Relaxed structures from a DFT study of these cases:
- interstitial H in Re (P63/mmc)
- a neutral Re vacancy in Re (P63/mmc)
- H trapped at a vacancy in Re (P63/mmc)
- H migration by the interstitial mechanism in Re (P63/mmc)

They can include metastable forms, forms that only their symmetry keeps from distorting, and reference structures, such as a clean host or a free molecule. Many lattices were held, and may come from another functional. Learned potentials proposed many of the starting structures, and made any amorphous part.

A perfect crystal (Re), loosely relaxed in PBEsol with the lattice free:
{"group": "P6_3/mmc", "cell": {"a": 2.757, "c": 4.452}, "sites": [["Re", "2c", "1/3", "2/3", 0.25]]}

A perfect crystal (Re), loosely relaxed in RPBE with the lattice free:
{"group": "P6_3/mmc", "cell": {"a": 2.79, "c": 4.509}, "sites": [["Re", "2c", "1/3", "2/3", 0.25]]}

A perfect crystal (Re), loosely relaxed in r2SCAN with the lattice free:
{"group": "P6_3/mmc", "cell": {"a": 2.765, "c": 4.474}, "sites": [["Re", "2c", "1/3", "2/3", 0.25]]}

A supercell (1 H and 96 Re atoms), relaxed in r2SCAN:
97
Lattice="11.0599 0 0 -5.53 9.5782 0 0 0 13.4224" pbc="T T T"
Re 0 1.597 1.113
Re 2.766 1.631 1.091
Re 5.531 1.598 1.113
Re 8.295 1.597 1.115
Re -1.383 3.991 1.115
Re 1.379 3.995 1.117
Re 4.152 3.995 1.115
Re 6.914 3.99 1.117
Re -2.766 6.384 1.113
Re 0.001 6.379 1.115
Re 2.766 6.385 1.112
Re 5.529 6.38 1.115
Re -4.177 8.763 1.091
Re -1.354 8.764 1.092
Re 1.389 8.782 1.115
Re 4.142 8.781 1.117
H 2.765 -0.001 2.234
Re 1.354 0.815 3.383
Re 4.176 0.816 3.383
Re 6.917 0.797 3.358
Re 9.671 0.797 3.359
Re -0.002 3.199 3.359
Re 2.765 3.195 3.361
Re 5.531 3.199 3.36
Re 8.294 3.193 3.362
Re -1.379 5.584 3.358
Re 1.382 5.588 3.36
Re 4.145 5.589 3.358
Re 6.908 5.584 3.36
Re -2.766 7.948 3.383
Re 0 7.982 3.361
Re 2.765 7.982 3.36
Re 5.529 7.981 3.361
Re -0.002 1.597 5.588
Re 2.765 1.599 5.587
Re 5.532 1.598 5.589
Re 8.296 1.596 5.592
Re -1.382 3.99 5.592
Re 1.382 3.991 5.588
Re 4.148 3.991 5.589
Re 6.914 3.99 5.593
Re -2.765 6.383 5.589
Re 0.001 6.384 5.588
Re 2.765 6.385 5.591
Re 5.53 6.385 5.588
Re -4.15 8.778 5.587
Re -1.38 8.778 5.588
Re 1.384 8.78 5.588
Re 4.147 8.78 5.588
Re 1.382 0.799 7.838
Re 4.146 0.799 7.837
Re 6.912 0.798 7.836
Re 9.677 0.798 7.836
Re 0 3.193 7.836
Re 2.764 3.194 7.834
Re 5.529 3.194 7.835
Re 8.294 3.193 7.837
Re -1.383 5.588 7.836
Re 1.38 5.587 7.831
Re 4.146 5.588 7.831
Re 6.911 5.588 7.835
Re -2.767 7.982 7.837
Re -0.001 7.983 7.834
Re 2.764 7.984 7.831
Re 5.528 7.982 7.834
Re 0.001 1.596 10.063
Re 2.766 1.596 10.059
Re 5.531 1.597 10.063
Re 8.295 1.595 10.066
Re -1.381 3.991 10.066
Re 1.382 3.991 10.06
Re 4.149 3.99 10.061
Re 6.913 3.99 10.066
Re -2.765 6.385 10.063
Re 0 6.385 10.06
Re 2.766 6.385 10.061
Re 5.531 6.385 10.061
Re -4.147 8.779 10.059
Re -1.382 8.78 10.059
Re 1.383 8.78 10.06
Re 4.147 8.78 10.06
Re 1.379 0.8 12.309
Re 4.149 0.8 12.31
Re 6.913 0.798 12.309
Re 9.676 0.799 12.309
Re -0.001 3.194 12.309
Re 2.765 3.196 12.307
Re 5.53 3.194 12.308
Re 8.294 3.193 12.305
Re -1.383 5.587 12.309
Re 1.382 5.588 12.305
Re 4.146 5.588 12.305
Re 6.911 5.587 12.308
Re -2.766 7.979 12.311
Re 0.001 7.981 12.308
Re 2.764 7.982 12.305
Re 5.527 7.98 12.307

A supercell (95 Re atoms), relaxed in r2SCAN:
95
Lattice="11.0599 0 0 -5.53 9.5782 0 0 0 13.4224" pbc="T T T"
Re 2.744 1.568 1.118
Re 5.529 1.595 1.119
Re 8.313 1.57 1.118
Re -1.349 3.984 1.119
Re 1.341 3.984 1.119
Re 4.154 3.995 1.119
Re 6.907 3.994 1.118
Re -2.765 6.386 1.119
Re 0 6.389 1.119
Re 2.765 6.383 1.119
Re 5.529 6.377 1.119
Re -4.136 8.814 1.119
Re -1.384 8.779 1.118
Re 1.378 8.776 1.119
Re 4.13 8.816 1.119
Re 1.345 0.821 3.322
Re 9.711 0.815 3.317
Re 0.002 3.157 3.323
Re 2.766 3.192 3.348
Re 5.531 7.98 3.349
Re 4.149 0.798 3.353
Re 6.91 0.799 3.353
Re 5.529 3.197 3.354
Re 8.295 3.192 3.353
Re -1.385 5.588 3.353
Re 1.381 5.59 3.356
Re 4.148 5.587 3.356
Re 6.907 5.585 3.354
Re -2.765 7.981 3.352
Re -0.002 7.982 3.362
Re 2.761 7.981 3.355
Re 2.757 1.597 5.551
Re 5.528 1.592 5.591
Re 8.302 1.595 5.553
Re -1.379 3.986 5.553
Re 1.38 3.985 5.555
Re 4.147 3.99 5.605
Re 6.916 3.989 5.603
Re -2.762 6.389 5.59
Re -0.001 6.383 5.598
Re 2.76 6.389 5.591
Re 5.53 6.387 5.605
Re -4.152 8.787 5.55
Re -1.38 8.779 5.595
Re 1.383 8.782 5.598
Re 4.152 8.786 5.552
Re -0.001 1.597 5.705
Re 1.394 0.792 7.83
Re 4.144 0.805 7.829
Re 6.912 0.804 7.83
Re 9.664 0.791 7.829
Re -0.001 3.208 7.83
Re 2.759 3.193 7.83
Re 5.529 3.194 7.83
Re 8.298 3.19 7.83
Re -1.388 5.585 7.83
Re 1.384 5.587 7.83
Re 4.145 5.588 7.83
Re 6.911 5.587 7.83
Re -2.773 7.982 7.83
Re -0.007 7.986 7.83
Re 2.767 7.981 7.83
Re 5.527 7.987 7.829
Re -0.001 1.597 9.955
Re 2.757 1.597 10.109
Re 5.528 1.592 10.069
Re 8.302 1.595 10.107
Re -1.378 3.986 10.106
Re 1.38 3.984 10.105
Re 4.146 3.99 10.055
Re 6.916 3.989 10.057
Re -2.762 6.389 10.069
Re -0.001 6.383 10.062
Re 2.759 6.389 10.069
Re 5.53 6.387 10.054
Re -4.152 8.786 10.108
Re -1.38 8.778 10.065
Re 1.384 8.781 10.062
Re 4.152 8.786 10.107
Re 1.345 0.82 12.335
Re 4.149 0.798 12.306
Re 6.91 0.799 12.306
Re 9.711 0.815 12.342
Re 0.002 3.156 12.338
Re 2.767 3.192 12.311
Re 5.529 3.197 12.305
Re 8.295 3.192 12.306
Re -1.385 5.588 12.307
Re 1.381 5.59 12.304
Re 4.148 5.587 12.303
Re 6.908 5.585 12.305
Re -2.765 7.98 12.307
Re -0.002 7.982 12.297
Re 2.761 7.981 12.304
Re 5.531 7.98 12.311

A supercell (1 H and 95 Re atoms), relaxed in r2SCAN:
96
Lattice="11.0599 0 0 -5.53 9.5782 0 0 0 13.4224" pbc="T T T"
Re 2.756 1.57 1.135
Re 5.528 1.599 1.122
Re 8.299 1.57 1.133
Re -1.358 4 1.133
Re 1.349 4.001 1.134
Re 4.154 3.997 1.119
Re 6.905 3.995 1.118
Re -2.769 6.385 1.122
Re -0.001 6.392 1.122
Re 2.767 6.384 1.122
Re 5.528 6.376 1.119
Re -4.129 8.801 1.135
Re -1.381 8.779 1.123
Re 1.376 8.777 1.122
Re 4.123 8.803 1.135
Re 1.345 0.82 3.31
Re 9.713 0.816 3.303
Re 0.002 3.154 3.305
Re 4.151 0.797 3.353
Re 6.91 0.799 3.353
Re 2.77 3.194 3.35
Re 5.529 3.197 3.352
Re 8.291 3.195 3.353
Re -1.385 5.589 3.353
Re 1.381 5.591 3.355
Re 4.147 5.588 3.353
Re 6.908 5.585 3.352
Re -2.763 7.979 3.353
Re -0.001 7.982 3.359
Re 2.761 7.981 3.355
Re 5.531 7.977 3.35
Re 2.756 1.595 5.556
Re 5.529 1.592 5.592
Re 8.304 1.592 5.556
Re -1.374 3.985 5.556
Re 1.379 3.984 5.558
Re 4.147 3.989 5.607
Re 6.917 3.988 5.605
Re -2.762 6.388 5.592
Re 0 6.384 5.606
Re 2.762 6.387 5.593
Re 5.531 6.387 5.608
Re -4.15 8.789 5.556
Re -1.379 8.778 5.603
Re 1.383 8.781 5.606
Re 4.152 8.787 5.557
Re 0.001 1.596 5.705
Re 1.393 0.792 7.827
Re 4.145 0.805 7.823
Re 6.914 0.804 7.822
Re 9.668 0.791 7.827
Re 0.001 3.204 7.827
Re 2.762 3.192 7.818
Re 5.531 3.193 7.83
Re 8.299 3.19 7.817
Re -1.387 5.582 7.822
Re 1.386 5.585 7.823
Re 4.147 5.587 7.831
Re 6.912 5.585 7.83
Re -2.772 7.98 7.823
Re -0.005 7.984 7.835
Re 2.768 7.98 7.823
Re 5.529 7.985 7.818
Re 0.001 1.596 9.983
Re 2.762 1.595 10.107
Re 5.529 1.592 10.07
Re 8.3 1.593 10.105
Re -1.377 3.988 10.105
Re 1.381 3.987 10.106
Re 4.146 3.989 10.059
Re 6.918 3.987 10.062
Re -2.761 6.388 10.07
Re 0 6.384 10.063
Re 2.76 6.388 10.069
Re 5.53 6.388 10.059
Re -4.148 8.783 10.108
Re -1.379 8.777 10.068
Re 1.384 8.781 10.063
Re 4.15 8.783 10.105
Re 1.387 0.794 12.299
Re 4.152 0.796 12.303
Re 6.909 0.796 12.299
Re 9.672 0.794 12.305
Re 0.001 3.199 12.305
Re 2.761 3.19 12.32
Re 5.529 3.197 12.302
Re 8.3 3.189 12.316
Re -1.383 5.59 12.3
Re 1.382 5.591 12.299
Re 4.148 5.587 12.298
Re 6.908 5.586 12.302
Re -2.761 7.978 12.303
Re -0.001 7.982 12.295
Re 2.761 7.98 12.299
Re 5.53 7.987 12.32
H 0.004 1.594 13.335

A supercell (1 H and 95 Re atoms), relaxed in r2SCAN:
96
Lattice="11.0599 0 0 -5.53 9.5782 0 0 0 13.4224" pbc="T T T"
H 1.028 1.002 0.691
Re 2.772 1.6 1.144
Re 5.531 1.594 1.12
Re 8.331 1.565 1.119
Re -1.338 3.977 1.118
Re 1.347 3.997 1.123
Re 4.16 3.994 1.118
Re 6.911 3.992 1.121
Re -2.763 6.386 1.12
Re -0.004 6.395 1.121
Re 2.769 6.383 1.122
Re 5.534 6.373 1.119
Re -4.147 8.772 1.143
Re -1.384 8.781 1.12
Re 1.373 8.779 1.12
Re 4.124 8.808 1.123
Re 9.712 0.811 3.324
Re 0.006 3.157 3.323
Re 2.775 3.192 3.345
Re 5.536 7.973 3.345
Re 1.345 0.819 3.355
Re 4.155 0.798 3.355
Re 6.912 0.799 3.351
Re 5.536 3.199 3.357
Re 8.3 3.19 3.353
Re -1.383 5.588 3.351
Re 1.382 5.589 3.356
Re 4.149 5.587 3.356
Re 6.91 5.579 3.357
Re -2.761 7.975 3.355
Re 0 7.982 3.362
Re 2.763 7.981 3.356
Re 2.758 1.599 5.558
Re 5.529 1.592 5.592
Re 8.301 1.594 5.554
Re -1.377 3.986 5.555
Re 1.379 3.986 5.56
Re 4.148 3.989 5.607
Re 6.917 3.988 5.602
Re -2.762 6.389 5.591
Re -0.002 6.384 5.6
Re 2.761 6.388 5.591
Re 5.532 6.386 5.606
Re -4.153 8.786 5.558
Re -1.381 8.779 5.599
Re 1.383 8.783 5.6
Re 4.15 8.786 5.56
Re -0.004 1.599 5.709
Re 1.393 0.792 7.83
Re 4.146 0.803 7.826
Re 6.912 0.806 7.829
Re 9.665 0.788 7.828
Re 0.003 3.209 7.828
Re 2.759 3.194 7.826
Re 5.529 3.194 7.829
Re 8.3 3.19 7.826
Re -1.389 5.584 7.829
Re 1.384 5.587 7.829
Re 4.145 5.589 7.831
Re 6.911 5.588 7.83
Re -2.77 7.981 7.825
Re -0.005 7.984 7.832
Re 2.765 7.981 7.829
Re 5.526 7.986 7.825
Re -0.003 1.599 9.97
Re 2.761 1.603 10.098
Re 5.528 1.593 10.073
Re 8.299 1.595 10.107
Re -1.379 3.988 10.108
Re 1.379 3.99 10.107
Re 4.146 3.991 10.059
Re 6.916 3.989 10.056
Re -2.763 6.389 10.073
Re -0.003 6.385 10.064
Re 2.759 6.389 10.072
Re 5.53 6.386 10.059
Re -4.155 8.781 10.098
Re -1.385 8.781 10.069
Re 1.382 8.783 10.065
Re 4.147 8.784 10.106
Re 1.341 0.822 12.263
Re 4.144 0.799 12.308
Re 6.905 0.798 12.308
Re 9.692 0.81 12.323
Re -0.004 3.173 12.325
Re 2.767 3.192 12.314
Re 5.532 3.198 12.301
Re 8.295 3.193 12.303
Re -1.386 5.594 12.307
Re 1.382 5.592 12.304
Re 4.147 5.588 12.306
Re 6.909 5.583 12.301
Re -2.767 7.984 12.308
Re -0.004 7.984 12.295
Re 2.76 7.98 12.304
Re 5.531 7.98 12.315

A supercell (1 H and 95 Re atoms), relaxed in r2SCAN:
96
Lattice="11.0599 0 0 -5.53 9.5782 0 0 0 13.4224" pbc="T T T"
H 1.029 2.183 0.522
Re 2.745 1.57 1.125
Re 5.532 1.593 1.121
Re 8.323 1.571 1.118
Re -1.362 3.997 1.127
Re 1.346 3.985 1.123
Re 4.143 3.987 1.119
Re 6.899 3.994 1.121
Re -2.766 6.384 1.117
Re -0.003 6.397 1.118
Re 2.767 6.385 1.121
Re 5.528 6.369 1.12
Re -4.131 8.793 1.127
Re -1.377 8.772 1.119
Re 1.383 8.777 1.122
Re 4.138 8.822 1.118
Re 1.344 0.813 3.345
Re 4.147 0.794 3.345
Re 9.714 0.816 3.317
Re -0.004 3.155 3.346
Re 1.379 5.587 3.345
Re 5.532 7.977 3.346
Re 6.912 0.8 3.352
Re 2.768 3.193 3.357
Re 5.53 3.197 3.352
Re 8.293 3.195 3.351
Re -1.387 5.591 3.354
Re 4.148 5.585 3.355
Re 6.906 5.583 3.357
Re -2.761 7.974 3.355
Re 0.004 7.983 3.363
Re 2.765 7.981 3.354
Re 2.756 1.595 5.557
Re 5.525 1.591 5.59
Re 8.3 1.593 5.557
Re -1.382 3.984 5.554
Re 1.379 3.982 5.56
Re 4.146 3.989 5.607
Re 6.913 3.987 5.603
Re -2.762 6.387 5.595
Re -0.003 6.38 5.599
Re 2.757 6.385 5.59
Re 5.529 6.385 5.606
Re -4.154 8.782 5.551
Re -1.383 8.778 5.596
Re 1.382 8.78 5.601
Re 4.149 8.784 5.556
Re -0.004 1.593 5.709
Re 1.391 0.79 7.827
Re 4.144 0.803 7.826
Re 6.91 0.803 7.829
Re 9.661 0.789 7.836
Re -0.002 3.207 7.827
Re 2.757 3.19 7.833
Re 5.527 3.191 7.827
Re 8.298 3.189 7.826
Re -1.389 5.583 7.831
Re 1.383 5.588 7.825
Re 4.142 5.588 7.826
Re 6.908 5.584 7.828
Re -2.774 7.98 7.83
Re -0.008 7.983 7.829
Re 2.766 7.98 7.828
Re 5.527 7.985 7.827
Re -0.001 1.595 9.956
Re 2.756 1.588 10.107
Re 5.527 1.59 10.073
Re 8.298 1.594 10.104
Re -1.383 3.984 10.108
Re 1.373 3.986 10.105
Re 4.145 3.989 10.063
Re 6.914 3.987 10.057
Re -2.764 6.388 10.067
Re -0.003 6.383 10.063
Re 2.757 6.387 10.073
Re 5.528 6.386 10.055
Re -4.155 8.782 10.111
Re -1.382 8.777 10.066
Re 1.382 8.781 10.061
Re 4.149 8.781 10.105
Re 1.343 0.817 12.329
Re 4.146 0.798 12.312
Re 6.909 0.797 12.305
Re 9.694 0.807 12.319
Re -0.003 3.153 12.325
Re 2.791 3.207 12.266
Re 5.538 3.195 12.305
Re 8.3 3.194 12.316
Re -1.386 5.591 12.303
Re 1.38 5.586 12.311
Re 4.152 5.594 12.302
Re 6.906 5.585 12.3
Re -2.761 7.977 12.305
Re 0.001 7.982 12.295
Re 2.761 7.979 12.304
Re 5.535 7.984 12.319
